Relaxed crystal structures

CuCd2InS4 (I-42m), relaxed in PBEsol:
{"group": "I-42m", "cell": {"a": 5.63, "c": 11.428}, "sites": [["Cu", "2a", 0, 0, 0], ["Cd", "4d", 0, 0.5, 0.25], ["In", "2b", 0, 0, 0.5], ["S", "8i", 0.2348, 0.2348, 0.1154]]}

AgCd2InSe4 (Cm), relaxed in r2SCAN+rVV10:
{"group": "Cm", "cell": {"a": 15.728, "b": 4.287, "c": 7.433, "beta": 116.77}, "sites": [["Ag", "2a", 0, 0, 0], ["Cd", "2a", 0.24, 0, 0.5765], ["Cd", "2a", 0.7546, 0, 0.111], ["In", "2a", 0.4936, 0, 0.5331], ["Se", "2a", 0.1851, 0, 0.192], ["Se", "2a", 0.4265, 0, 0.7875], ["Se", "2a", 0.6807, 0, 0.7045], ["Se", "2a", 0.9452, 0, 0.2968]]}
